Relaxed crystal structures

YIrO4 (P2/c), relaxed in r2SCAN:
{"group": "P2/c", "cell": {"a": 4.912, "b": 5.62, "c": 5.445, "beta": 96.23}, "sites": [["Y", "2f", 0.5, 0.6926, 0.25], ["Ir", "2e", 0, 0.1486, 0.25], ["O", "4g", 0.2109, 0.0993, 0.9614], ["O", "4g", 0.2504, 0.3829, 0.3919]]}
